Relaxed structures from a DFT study of AlMe2Cl adsorbed on bare Au(111)

They can include metastable forms and reference structures, such as a clean host or a free molecule. Learned potentials proposed many of the starting structures, and made any amorphous part.

A slab (AlAu64C2ClH6), relaxed in r2SCAN+rVV10 with the first 32 atoms held:
74
Lattice="11.5975 0 0 -5.7987 10.0437 0 0 0 28" pbc="T T F"
Au 0 1.674 5
Au 2.899 1.674 5
Au 5.799 1.674 5
Au 8.698 1.674 5
Au -1.45 4.185 5
Au 1.45 4.185 5
Au 4.349 4.185 5
Au 7.248 4.185 5
Au -2.899 6.696 5
Au 0 6.696 5
Au 2.899 6.696 5
Au 5.799 6.696 5
Au -4.349 9.207 5
Au -1.45 9.207 5
Au 1.45 9.207 5
Au 4.349 9.207 5
Au 1.45 0.837 7.367
Au 4.349 0.837 7.367
Au 7.248 0.837 7.367
Au 10.148 0.837 7.367
Au 0 3.348 7.367
Au 2.899 3.348 7.367
Au 5.799 3.348 7.367
Au 8.698 3.348 7.367
Au -1.45 5.859 7.367
Au 1.45 5.859 7.367
Au 4.349 5.859 7.367
Au 7.248 5.859 7.367
Au -2.899 8.37 7.367
Au 0 8.37 7.367
Au 2.899 8.37 7.367
Au 5.799 8.37 7.367
Au 2.842 0.034 9.708
Au 5.745 0.035 9.713
Au 8.648 0.033 9.706
Au 11.541 0.034 9.71
Au 1.393 2.541 9.709
Au 4.292 2.544 9.716
Au 7.192 2.543 9.714
Au 10.092 2.552 9.723
Au -0.061 5.061 9.735
Au 2.844 5.057 9.713
Au 5.742 5.057 9.713
Au 8.64 5.054 9.714
Au -1.503 7.563 9.739
Au 1.384 7.562 9.731
Au 4.296 7.572 9.705
Au 7.203 7.564 9.72
Au -0.082 1.724 12.091
Au 2.813 1.724 12.109
Au 5.712 1.728 12.107
Au 8.615 1.716 12.095
Au -1.551 4.241 12.123
Au 1.388 4.215 12.081
Au 4.267 4.231 12.105
Au 7.138 4.222 12.095
Au -2.991 6.729 12.126
Au 2.847 6.747 12.087
Au 5.707 6.75 12.093
Au -0.042 6.774 12.111
Au -4.43 9.257 12.089
Au -1.54 9.288 12.086
Au 1.381 9.286 12.088
Au 4.276 9.261 12.102
Al -2.03 5.571 14.511
Cl -0.128 6.667 14.812
H -0.973 3.181 14.891
H -3.564 7.704 14.861
H 8.858 3.122 15.008
H 7.093 6.209 14.996
C -1.858 3.736 15.206
C -3.528 6.662 15.182
H -1.783 3.877 16.294
H -3.359 6.665 16.269

A slab (AlAu64C2ClH6), relaxed in r2SCAN+rVV10 with the first 32 atoms held:
74
Lattice="11.5975 0 0 -5.7987 10.0437 0 0 0 28" pbc="T T F"
Au 0 1.674 5
Au 2.899 1.674 5
Au 5.799 1.674 5
Au 8.698 1.674 5
Au -1.45 4.185 5
Au 1.45 4.185 5
Au 4.349 4.185 5
Au 7.248 4.185 5
Au -2.899 6.696 5
Au 0 6.696 5
Au 2.899 6.696 5
Au 5.799 6.696 5
Au -4.349 9.207 5
Au -1.45 9.207 5
Au 1.45 9.207 5
Au 4.349 9.207 5
Au 1.45 0.837 7.367
Au 4.349 0.837 7.367
Au 7.248 0.837 7.367
Au 10.148 0.837 7.367
Au 0 3.348 7.367
Au 2.899 3.348 7.367
Au 5.799 3.348 7.367
Au 8.698 3.348 7.367
Au -1.45 5.859 7.367
Au 1.45 5.859 7.367
Au 4.349 5.859 7.367
Au 7.248 5.859 7.367
Au -2.899 8.37 7.367
Au 0 8.37 7.367
Au 2.899 8.37 7.367
Au 5.799 8.37 7.367
Au 2.841 0.03 9.713
Au 5.741 0.032 9.716
Au 8.641 0.029 9.712
Au 11.539 0.041 9.731
Au 1.385 2.544 9.736
Au 4.294 2.545 9.708
Au 7.19 2.543 9.708
Au 10.094 2.542 9.739
Au 2.835 5.05 9.723
Au 8.648 5.046 9.72
Au -0.057 5.056 9.714
Au 5.741 5.054 9.71
Au -1.509 7.564 9.713
Au 1.394 7.565 9.714
Au 4.295 7.559 9.706
Au 7.187 7.559 9.705
Au -0.09 1.671 12.111
Au 2.842 1.712 12.081
Au 5.712 1.724 12.109
Au 8.582 1.711 12.085
Au -1.525 4.247 12.126
Au 1.349 4.244 12.123
Au 4.264 4.23 12.091
Au 7.164 4.23 12.089
Au -2.993 6.748 12.093
Au 2.82 6.747 12.096
Au 5.714 6.732 12.102
Au -0.087 6.772 12.095
Au -4.42 9.226 12.087
Au 4.246 9.226 12.088
Au -1.531 9.255 12.105
Au 1.359 9.254 12.107
Al -0.046 3.99 14.511
Cl -0.048 1.795 14.811
H 2.552 4.264 14.895
H 8.937 4.256 14.859
H -1.831 5.816 14.998
H 1.724 5.825 15.008
C -1.739 4.743 15.182
C 1.629 4.755 15.208
H -1.658 4.592 16.269
H 1.542 4.622 16.296

A slab (AlAu64C2ClH6), relaxed in r2SCAN+rVV10 with the first 32 atoms held:
74
Lattice="11.5975 0 0 -5.7987 10.0437 0 0 0 28" pbc="T T F"
Au 0 1.674 5
Au 2.899 1.674 5
Au 5.799 1.674 5
Au 8.698 1.674 5
Au -1.45 4.185 5
Au 1.45 4.185 5
Au 4.349 4.185 5
Au 7.248 4.185 5
Au -2.899 6.696 5
Au 0 6.696 5
Au 2.899 6.696 5
Au 5.799 6.696 5
Au -4.349 9.207 5
Au -1.45 9.207 5
Au 1.45 9.207 5
Au 4.349 9.207 5
Au 1.45 0.837 7.367
Au 4.349 0.837 7.367
Au 7.248 0.837 7.367
Au 10.148 0.837 7.367
Au 0 3.348 7.367
Au 2.899 3.348 7.367
Au 5.799 3.348 7.367
Au 8.698 3.348 7.367
Au -1.45 5.859 7.367
Au 1.45 5.859 7.367
Au 4.349 5.859 7.367
Au 7.248 5.859 7.367
Au -2.899 8.37 7.367
Au 0 8.37 7.367
Au 2.899 8.37 7.367
Au 5.799 8.37 7.367
Au 2.843 0.034 9.714
Au 5.746 0.033 9.712
Au 8.643 0.033 9.714
Au 11.539 0.032 9.709
Au 1.391 2.545 9.716
Au 4.293 2.544 9.717
Au 7.195 2.543 9.711
Au 10.092 2.545 9.709
Au -0.055 5.061 9.715
Au 2.844 5.058 9.716
Au 5.742 5.054 9.715
Au 8.642 5.066 9.735
Au -1.508 7.559 9.733
Au 1.39 7.566 9.713
Au 4.291 7.57 9.71
Au 7.203 7.562 9.738
Au -0.085 1.722 12.105
Au 2.818 1.729 12.106
Au 5.719 1.727 12.104
Au 8.617 1.724 12.1
Au -1.521 4.21 12.084
Au 1.378 4.226 12.091
Au 4.263 4.233 12.106
Au 7.15 4.218 12.091
Au -0.071 6.745 12.136
Au 5.693 6.742 12.09
Au -3.001 6.75 12.123
Au 2.817 6.75 12.101
Au -4.445 9.282 12.093
Au -1.53 9.283 12.081
Au 1.381 9.265 12.093
Au 4.267 9.259 12.104
Al -0.6 6.799 14.714
Cl -2.819 6.746 14.822
H -0.381 4.225 14.905
H -0.501 9.383 14.89
H 1.208 4.989 15.049
H 1.12 8.693 15.046
C 0.15 5.091 15.31
C 0.067 8.544 15.302
H 0.071 5.043 16.404
H -0.019 8.595 16.395

A slab (AlAu64C2ClH6), relaxed in r2SCAN+rVV10 with the first 32 atoms held:
74
Lattice="11.5975 0 0 -5.7987 10.0437 0 0 0 28" pbc="T T F"
Au 0 1.674 5
Au 2.899 1.674 5
Au 5.799 1.674 5
Au 8.698 1.674 5
Au -1.45 4.185 5
Au 1.45 4.185 5
Au 4.349 4.185 5
Au 7.248 4.185 5
Au -2.899 6.696 5
Au 0 6.696 5
Au 2.899 6.696 5
Au 5.799 6.696 5
Au -4.349 9.207 5
Au -1.45 9.207 5
Au 1.45 9.207 5
Au 4.349 9.207 5
Au 1.45 0.837 7.367
Au 4.349 0.837 7.367
Au 7.248 0.837 7.367
Au 10.148 0.837 7.367
Au 0 3.348 7.367
Au 2.899 3.348 7.367
Au 5.799 3.348 7.367
Au 8.698 3.348 7.367
Au -1.45 5.859 7.367
Au 1.45 5.859 7.367
Au 4.349 5.859 7.367
Au 7.248 5.859 7.367
Au -2.899 8.37 7.367
Au 0 8.37 7.367
Au 2.899 8.37 7.367
Au 5.799 8.37 7.367
Au 2.854 0.032 9.715
Au 5.745 0.032 9.736
Au 8.632 0.032 9.736
Au 11.547 0.039 9.71
Au 1.394 2.546 9.714
Au 4.292 2.545 9.709
Au 7.196 2.548 9.714
Au 10.096 2.544 9.71
Au -0.055 5.057 9.714
Au 2.844 5.055 9.71
Au 5.743 5.057 9.715
Au 8.644 5.058 9.719
Au -1.508 7.569 9.712
Au 1.394 7.579 9.734
Au 4.296 7.569 9.714
Au 7.193 7.57 9.715
Au -0.075 1.728 12.103
Au 2.815 1.731 12.087
Au 5.713 1.758 12.084
Au 8.633 1.754 12.093
Au -1.529 4.235 12.105
Au 1.37 4.238 12.102
Au 4.267 4.24 12.106
Au 7.166 4.244 12.105
Au -2.998 6.74 12.099
Au -0.086 6.727 12.083
Au 2.838 6.732 12.089
Au 5.72 6.747 12.107
Au -1.531 9.237 12.14
Au -4.427 9.261 12.099
Au 1.392 9.275 12.12
Au 4.294 9.258 12.089
Al -0.945 8.95 14.699
Cl 1.246 9.286 14.825
H 4.284 1.426 14.9
H -0.716 6.365 14.88
H -2.408 6.85 15.031
H 2.817 0.45 15.072
C 3.883 0.496 15.312
C -1.382 7.134 15.283
H 3.981 0.545 16.404
H -1.29 7.099 16.376

A slab (AlAu64C2ClH6), relaxed in rev-vdW-DF2 with the first 32 atoms held:
74
Lattice="11.688 0 0 -5.844 10.1221 0 0 0 28.2184" pbc="T T F"
Au 0 1.687 5.039
Au 2.922 1.687 5.039
Au 5.844 1.687 5.039
Au 8.766 1.687 5.039
Au -1.461 4.218 5.039
Au 1.461 4.218 5.039
Au 4.383 4.218 5.039
Au 7.305 4.218 5.039
Au -2.922 6.748 5.039
Au 0 6.748 5.039
Au 2.922 6.748 5.039
Au 5.844 6.748 5.039
Au -4.383 9.279 5.039
Au -1.461 9.279 5.039
Au 1.461 9.279 5.039
Au 4.383 9.279 5.039
Au 1.461 0.844 7.425
Au 4.383 0.844 7.425
Au 7.304 0.844 7.425
Au 10.227 0.844 7.425
Au 0 3.374 7.425
Au 2.922 3.374 7.425
Au 5.844 3.374 7.425
Au 8.766 3.374 7.425
Au -1.461 5.905 7.425
Au 1.461 5.905 7.425
Au 4.383 5.905 7.425
Au 7.304 5.905 7.425
Au -2.922 8.435 7.425
Au 0 8.435 7.425
Au 2.922 8.435 7.425
Au 5.844 8.435 7.425
Au 2.865 0.034 9.784
Au 5.79 0.035 9.788
Au 8.716 0.034 9.782
Au 11.632 0.034 9.787
Au 1.405 2.561 9.784
Au 4.326 2.564 9.791
Au 7.249 2.562 9.789
Au 10.171 2.573 9.797
Au -0.062 5.101 9.812
Au 2.867 5.097 9.788
Au 5.787 5.096 9.788
Au 8.708 5.094 9.79
Au -1.513 7.621 9.815
Au 1.395 7.621 9.807
Au 4.33 7.631 9.781
Au 7.259 7.623 9.794
Au -0.082 1.739 12.184
Au 2.836 1.736 12.201
Au 5.759 1.741 12.199
Au 8.684 1.731 12.186
Au 1.398 4.249 12.173
Au -1.562 4.277 12.219
Au 4.302 4.263 12.197
Au 7.198 4.255 12.186
Au -3.011 6.78 12.218
Au -0.043 6.826 12.21
Au 2.87 6.8 12.178
Au 5.754 6.801 12.184
Au -4.463 9.327 12.182
Au 4.311 9.333 12.194
Au -1.55 9.358 12.177
Au 1.394 9.358 12.18
Al -2.064 5.595 14.655
Cl -0.156 6.723 14.918
H -0.954 3.218 15.042
H -3.612 7.729 15.01
H 8.955 3.127 15.17
H 7.138 6.216 15.154
C -3.571 6.682 15.339
C -1.854 3.76 15.365
H -3.393 6.684 16.432
H -1.777 3.913 16.458

A slab (AlAu64C2ClH6), relaxed in vdW-DF2 with the first 32 atoms held:
74
Lattice="12.3119 0 0 -6.1559 10.6624 0 0 0 29.7248" pbc="T T F"
Au 0 1.777 5.308
Au 3.078 1.777 5.308
Au 6.156 1.777 5.308
Au 9.234 1.777 5.308
Au -1.539 4.443 5.308
Au 1.539 4.443 5.308
Au 4.617 4.443 5.308
Au 7.694 4.443 5.308
Au -3.078 7.109 5.308
Au 0 7.109 5.308
Au 3.078 7.109 5.308
Au 6.156 7.109 5.308
Au -4.617 9.774 5.308
Au -1.539 9.774 5.308
Au 1.539 9.774 5.308
Au 4.617 9.774 5.308
Au 1.539 0.889 7.821
Au 4.617 0.889 7.821
Au 7.694 0.889 7.821
Au 10.773 0.889 7.821
Au 0 3.554 7.821
Au 3.078 3.554 7.821
Au 6.156 3.554 7.821
Au 9.234 3.554 7.821
Au -1.539 6.22 7.821
Au 1.539 6.22 7.821
Au 4.617 6.22 7.821
Au 7.694 6.22 7.821
Au -3.078 8.886 7.821
Au 0 8.886 7.821
Au 3.078 8.886 7.821
Au 6.156 8.886 7.821
Au 3.017 0.034 10.3
Au 6.102 0.041 10.305
Au 9.185 0.042 10.308
Au 12.25 0.035 10.312
Au 1.478 2.694 10.301
Au 4.563 2.702 10.309
Au 7.647 2.699 10.313
Au 10.714 2.712 10.316
Au -0.074 5.363 10.338
Au 3.024 5.369 10.299
Au 6.101 5.369 10.309
Au 9.194 5.352 10.317
Au -1.591 8.028 10.328
Au 1.478 8.029 10.329
Au 4.558 8.038 10.303
Au 7.628 8.035 10.294
Au -0.093 1.813 12.84
Au 1.494 4.478 12.811
Au 7.594 4.487 12.835
Au -3.21 7.164 12.805
Au -0.054 7.198 12.834
Au -1.636 9.861 12.841
Au 1.465 9.869 12.85
Au 2.99 1.823 12.867
Au 6.069 1.839 12.87
Au 9.163 1.844 12.879
Au 4.538 4.489 12.869
Au 3.028 7.163 12.855
Au 6.059 7.168 12.872
Au -4.707 9.828 12.87
Au 4.528 9.826 12.878
Au -1.611 4.51 13.018
Al -1.359 4.94 15.831
Cl -0.309 6.898 15.835
H 0.821 3.532 15.875
H 8.571 5.973 15.887
H -0.59 2.471 16.029
H 8.474 4.209 16.041
C -0.173 3.44 16.319
C 9.049 5.095 16.328
H -0.05 3.437 17.409
H 8.983 5.194 17.419
